Relaxed surfaces of Tb2Ni2Zn (Immm)

Miller indices refer to the conventional cell with roughly a = 4.2 Å, b = 5.3 Å, c = 8.1 Å. A slab's termination, or an adsorbate's site, needn't be the most stable one. Unless it was free, the lattice is the bulk crystal's, which may come from another functional.

A (001) slab with Tb2 beyond the crystal's formula (Ni6Tb8Zn3), relaxed in r2SCAN:
17
Lattice="4.2251 0 0 0 5.325 0 0 0 28.2589" pbc="T T F"
Tb 0 0 7.817
Tb 2.113 2.662 8.56
Zn 2.113 0 10.027
Ni 0 1.438 10.045
Ni 0 3.887 10.045
Tb 2.113 2.662 11.754
Tb 0 0 12.478
Ni 2.113 1.222 14.129
Zn 0 2.662 14.129
Ni 2.113 4.103 14.129
Tb 0 0 15.781
Tb 2.113 2.662 16.505
Zn 2.113 0 18.232
Ni 0 1.438 18.214
Ni 0 3.887 18.214
Tb 2.113 2.662 19.699
Tb 0 0 20.442

A (001) slab with Tb2 beyond the crystal's formula (Ni12Tb14Zn6), relaxed in r2SCAN:
32
Lattice="4.2251 0 0 0 10.65 0 0 0 28.2589" pbc="T T F"
Tb 0 0 7.933
Tb 2.113 2.931 8.551
Tb 2.113 7.719 8.551
Zn 2.113 0 10.01
Ni 0 1.566 9.994
Ni 0 9.084 9.994
Ni 0 4.021 10.056
Ni 0 6.629 10.056
Zn 2.113 5.325 10.249
Tb 2.113 2.643 11.751
Tb 2.113 8.007 11.751
Tb 0 0 12.438
Tb 0 5.325 12.504
Ni 2.113 1.204 14.129
Zn 0 2.638 14.129
Ni 2.113 4.093 14.129
Ni 2.113 6.557 14.129
Zn 0 8.012 14.129
Ni 2.113 9.446 14.129
Tb 0 0 15.821
Tb 0 5.325 15.755
Tb 2.113 2.643 16.508
Tb 2.113 8.007 16.508
Zn 2.113 5.325 18.01
Zn 2.113 0 18.249
Ni 0 4.021 18.203
Ni 0 6.629 18.203
Ni 0 1.566 18.265
Ni 0 9.084 18.265
Tb 2.113 2.931 19.707
Tb 2.113 7.719 19.707
Tb 0 0 20.326

A (001) slab with Tb2Zn2 beyond the crystal's formula (Ni12Tb14Zn8), relaxed in r2SCAN:
34
Lattice="4.2251 0 0 0 10.65 0 0 0 28.2589" pbc="T T F"
Tb 0 0.601 7.879
Tb 0 4.724 7.879
Tb 2.113 7.987 8.454
Zn 2.113 2.662 8.846
Ni 0 6.703 9.903
Ni 0 9.272 9.903
Zn 2.113 0.045 10.02
Zn 2.113 5.28 10.02
Ni 0 1.468 10.178
Ni 0 3.857 10.178
Tb 2.113 7.987 11.673
Tb 2.113 2.662 11.784
Tb 0 5.354 12.496
Tb 0 10.621 12.496
Zn 0 2.662 14.124
Ni 2.113 6.555 14.093
Zn 0 7.987 14.134
Ni 2.113 9.42 14.093
Ni 2.113 1.23 14.165
Ni 2.113 4.095 14.165
Tb 0 0.029 15.763
Tb 0 5.296 15.763
Tb 2.113 7.987 16.475
Tb 2.113 2.662 16.586
Ni 0 6.793 18.081
Ni 0 9.182 18.081
Zn 2.113 5.37 18.239
Zn 2.113 10.605 18.239
Ni 0 1.378 18.356
Ni 0 3.947 18.356
Zn 2.113 7.987 19.413
Tb 2.113 2.662 19.805
Tb 0 5.926 20.38
Tb 0 10.049 20.38

A (001) slab with Tb2Zn2 beyond the crystal's formula (Ni12Tb14Zn8), relaxed in r2SCAN:
34
Lattice="4.2251 0 0 0 10.65 0 0 0 28.2589" pbc="T T F"
Tb 0 5.325 7.849
Zn 0 0 8.192
Tb 2.113 2.373 8.452
Tb 2.113 8.277 8.452
Ni 0 3.896 9.988
Zn 2.113 5.325 9.953
Ni 0 6.754 9.988
Ni 0 1.469 10.102
Ni 0 9.181 10.102
Zn 2.113 0 10.223
Tb 2.113 2.689 11.714
Tb 2.113 7.961 11.714
Tb 0 0 12.513
Tb 0 5.325 12.48
Ni 2.113 1.235 14.129
Zn 0 2.682 14.129
Ni 2.113 4.102 14.129
Ni 2.113 6.548 14.129
Zn 0 7.968 14.129
Ni 2.113 9.415 14.129
Tb 0 0 15.746
Tb 0 5.325 15.779
Tb 2.113 2.689 16.545
Tb 2.113 7.961 16.545
Zn 2.113 0 18.035
Ni 0 1.469 18.157
Ni 0 9.181 18.157
Ni 0 3.896 18.27
Zn 2.113 5.325 18.306
Ni 0 6.754 18.27
Tb 2.113 2.373 19.807
Tb 2.113 8.277 19.807
Zn 0 0 20.067
Tb 0 5.325 20.41

A (001) slab with Ni2Tb2 beyond the crystal's formula (Ni14Tb14Zn6), relaxed in r2SCAN:
34
Lattice="4.2251 0 0 0 10.65 0 0 0 28.2589" pbc="T T F"
Tb 0 0.888 7.904
Tb 0 4.437 7.904
Tb 2.113 7.987 8.465
Ni 2.113 2.662 8.918
Ni 0 6.671 9.87
Ni 0 9.304 9.87
Zn 2.113 0.11 9.975
Zn 2.113 5.215 9.975
Ni 0 1.464 10.263
Ni 0 3.861 10.263
Tb 2.113 7.987 11.649
Tb 2.113 2.662 11.749
Tb 0 5.354 12.502
Tb 0 10.621 12.502
Zn 0 2.662 14.139
Ni 2.113 6.563 14.085
Zn 0 7.987 14.12
Ni 2.113 9.412 14.085
Ni 2.113 1.238 14.174
Ni 2.113 4.087 14.174
Tb 0 0.029 15.757
Tb 0 5.296 15.757
Tb 2.113 7.987 16.509
Tb 2.113 2.662 16.61
Ni 0 6.789 17.996
Ni 0 9.186 17.996
Zn 2.113 5.435 18.284
Zn 2.113 10.54 18.284
Ni 0 1.346 18.389
Ni 0 3.979 18.389
Ni 2.113 7.987 19.341
Tb 2.113 2.662 19.794
Tb 0 6.213 20.355
Tb 0 9.762 20.355

A (001) slab with Zn2 beyond the crystal's formula (Ni6Tb6Zn5), relaxed in r2SCAN:
17
Lattice="4.2251 0 0 0 5.325 0 0 0 28.2589" pbc="T T F"
Zn 0 0 8.166
Tb 2.113 2.662 8.436
Zn 2.113 0 10.044
Ni 0 1.462 10.041
Ni 0 3.863 10.041
Tb 2.113 2.662 11.71
Tb 0 0 12.485
Ni 2.113 1.222 14.129
Zn 0 2.662 14.129
Ni 2.113 4.103 14.129
Tb 0 0 15.773
Tb 2.113 2.662 16.549
Zn 2.113 0 18.215
Ni 0 1.462 18.218
Ni 0 3.863 18.218
Tb 2.113 2.662 19.823
Zn 0 0 20.093
